Relaxed surfaces of BN (R3m)

Miller indices refer to the conventional cell with roughly a = 2.5 Å, c = 9.9 Å. A slab's termination, or an adsorbate's site, needn't be the most stable one. Unless it was free, the lattice is the bulk crystal's, which may come from another functional.

A (0001) slab (5 B and 5 N atoms), relaxed in r2SCAN+D4 with the first 2 atoms held:
10
Lattice="2.4985 0 0 -1.2492 2.1638 0 0 0 26.3463" pbc="T T F"
B 1.249 0.721 13.174
N 0 1.443 13.172
B 0 0 6.587
N 1.249 0.721 6.585
N 0 0 9.88
B 0 1.443 9.881
B 0 0 16.466
N 1.249 0.721 16.465
N 0 0 19.76
B 0 1.443 19.759

A (11-20) slab (15 B and 15 N atoms), relaxed in r2SCAN+D4:
30
Lattice="3.5932 0 0 -1.7373 3.9635 0 0 0 30.6695" pbc="T T F"
N -0.583 1.342 6.511
B -0.062 0.209 6.863
B -0.849 1.954 7.768
N -1.42 3.287 7.846
N 3.018 1.31 9.075
B -1.727 3.957 9.111
B 2.731 1.964 10.328
N 2.149 3.284 10.344
N 3.014 1.302 11.583
B 1.858 3.946 11.591
B 2.725 1.962 12.834
N 2.144 3.283 12.838
N 3.011 1.301 14.085
B 1.856 3.944 14.086
B 2.724 1.962 15.335
N 2.143 3.282 15.335
N 3.011 1.301 16.585
B 1.856 3.944 16.583
B 2.725 1.962 17.835
N 2.144 3.283 17.832
N 3.014 1.302 19.086
B 1.858 3.946 19.078
B 2.731 1.964 20.341
N 2.149 3.284 20.325
N 3.018 1.31 21.595
B -1.727 3.957 21.558
N -1.42 3.287 22.824
B -0.849 1.954 22.901
B -0.062 0.209 23.806
N -0.583 1.342 24.158

A (01-18) slab (30 B and 30 N atoms), relaxed in r2SCAN+D4 with the first 26 atoms held:
60
Lattice="4.997 0 0 0 6.6426 0 0 0 29.26" pbc="T T F"
N 0 4.513 11.591
N 2.498 4.513 11.591
B 1.249 3.888 11.95
B 3.748 3.888 11.95
N 1.249 2.634 12.663
N 3.748 2.634 12.663
B 0 2.008 13.022
B 2.498 2.008 13.022
N 0 0.754 13.735
N 2.498 0.754 13.735
B 1.249 0.129 14.094
B 3.748 0.129 14.094
N 1.249 5.517 14.807
N 3.748 5.517 14.807
B 0 4.892 15.166
B 2.498 4.892 15.166
N 0 3.638 15.879
N 2.498 3.638 15.879
B 1.249 3.012 16.238
B 3.748 3.012 16.238
N 1.249 1.758 16.951
N 3.748 1.758 16.951
B 0 1.133 17.31
B 2.498 1.133 17.31
N 0 6.521 18.023
N 2.498 6.521 18.023
B 1.25 6.243 6.956
N 0.09 5.423 7.312
N 2.409 5.422 7.312
B 3.748 4.89 7.628
B 1.249 4.641 7.725
N 1.249 3.44 8.408
N 3.748 3.58 8.352
B 2.527 2.884 8.749
B 4.968 2.884 8.749
N 2.512 1.643 9.47
N 4.984 1.643 9.471
B 1.249 1.024 9.827
B 3.748 1.005 9.839
N 1.249 6.405 10.527
N 3.748 6.394 10.533
B 0.002 5.772 10.895
B 2.497 5.772 10.895
B 1.249 5.896 18.391
B 3.748 5.894 18.388
N 1.249 4.643 19.096
N 3.748 4.639 19.089
B 0 4.021 19.467
B 2.499 4.021 19.468
N 0.001 2.763 20.169
N 2.497 2.757 20.158
B 1.25 2.125 20.52
B 3.747 2.14 20.528
N 1.249 0.864 21.218
N 3.748 0.886 21.232
B 2.518 0.21 21.555
B 4.978 0.238 21.607
N 2.507 5.554 22.163
N 4.987 5.632 22.308
B 1.252 5.28 22.496

A (01-18) slab (30 B and 30 N atoms), relaxed in r2SCAN+D4 with the first 26 atoms held:
60
Lattice="4.997 0 0 0 6.6426 0 0 0 29.26" pbc="T T F"
N 0 4.513 11.591
N 2.498 4.513 11.591
B 1.249 3.888 11.95
B 3.748 3.888 11.95
N 1.249 2.634 12.663
N 3.748 2.634 12.663
B 0 2.008 13.022
B 2.498 2.008 13.022
N 0 0.754 13.735
N 2.498 0.754 13.735
B 1.249 0.129 14.094
B 3.748 0.129 14.094
N 1.249 5.517 14.807
N 3.748 5.517 14.807
B 0 4.892 15.166
B 2.498 4.892 15.166
N 0 3.638 15.879
N 2.498 3.638 15.879
B 1.249 3.012 16.238
B 3.748 3.012 16.238
N 1.249 1.758 16.951
N 3.748 1.758 16.951
B 0 1.133 17.31
B 2.498 1.133 17.31
N 0 6.521 18.023
N 2.498 6.521 18.023
B 1.251 6.242 6.95
N 0.091 5.422 7.31
N 2.411 5.422 7.31
B 3.749 4.889 7.626
B 1.251 4.641 7.725
N 1.251 3.44 8.409
N 3.749 3.579 8.351
B 2.528 2.883 8.748
B 4.969 2.883 8.748
N 2.512 1.642 9.468
N 4.985 1.642 9.468
B 1.25 1.023 9.825
B 3.748 1.004 9.836
N 1.25 6.404 10.526
N 3.748 6.393 10.532
B 0.002 5.772 10.894
B 2.497 5.772 10.894
B 1.249 5.896 18.391
B 3.748 5.894 18.388
N 1.25 4.642 19.094
N 3.748 4.638 19.088
B 0 4.019 19.464
B 2.499 4.019 19.464
N 0.002 2.758 20.16
N 2.498 2.758 20.16
B 1.25 2.122 20.516
B 3.748 2.138 20.523
N 1.25 0.862 21.214
N 3.749 0.884 21.224
B 2.519 0.222 21.576
B 4.978 0.222 21.576
N 2.508 5.597 22.238
N 4.99 5.597 22.239
B 1.251 5.259 22.488

A (11-26) slab (15 B and 15 N atoms), relaxed in r2SCAN+D4 with the first 10 atoms held:
30
Lattice="4.3275 0 0 1.4425 4.1319 0 0 0 27.1113" pbc="T T F"
N 2.164 0.354 11.565
B 3.606 0.356 11.566
N 1.443 3.73 12.56
B 2.885 3.732 12.561
N 3.606 2.975 13.555
B 5.049 2.977 13.556
N 1.443 2.22 14.55
B 2.885 2.222 14.551
B 0.721 1.466 15.546
N 3.606 1.464 15.545
N 2.843 0.067 6.538
B 5.529 3.962 6.821
B 3.618 3.416 7.53
N 2.171 3.382 7.599
B 1.435 2.605 8.6
N 4.321 2.625 8.566
N 2.164 1.863 9.583
B 3.607 1.87 9.568
B 1.441 1.11 10.574
N 4.327 1.111 10.567
N 1.442 0.708 16.544
B 2.883 0.715 16.539
B 2.164 4.082 17.543
N 5.049 4.092 17.531
N 2.878 3.318 18.539
B 4.319 3.355 18.517
N 5.059 2.573 19.516
B 2.179 2.523 19.57
B 4.088 1.986 20.285
N 2.846 1.726 20.554
